Relaxed crystal structures

Na2CdS2 (P-4m2), relaxed in r2SCAN:
{"group": "P-4m2", "cell": {"a": 3.952, "c": 6.94}, "sites": [["Cd", "1a", 0, 0, 0], ["S", "2g", 0, 0.5, 0.2399], ["Na", "2g", 0, 0.5, 0.6484]]}

Na2SnS3 (C2/c), relaxed in r2SCAN:
{"group": "C2/c", "cell": {"a": 7.084, "b": 11.661, "c": 6.532, "beta": 110.79}, "sites": [["Sn", "4e", 0, 0.0839, 0.25], ["Na", "4e", 0, 0.4123, 0.25], ["Na", "4e", 0, 0.7458, 0.25], ["S", "4d", 0.25, 0.25, 0.5], ["S", "8f", 0.2854, 0.5728, 0.4839]]}

Na2GeS3 (C2/m), relaxed in r2SCAN:
{"group": "C2/m", "cell": {"a": 6.386, "b": 11.094, "c": 6.945, "beta": 108.26}, "sites": [["Ge", "4g", 0, 0.1685, 0], ["Na", "2b", 0, 0.5, 0], ["Na", "2c", 0, 0, 0.5], ["Na", "4h", 0, 0.655, 0.5], ["S", "4i", 0.1991, 0, 0.2081], ["S", "8j", 0.2583, 0.3135, 0.2095]]}
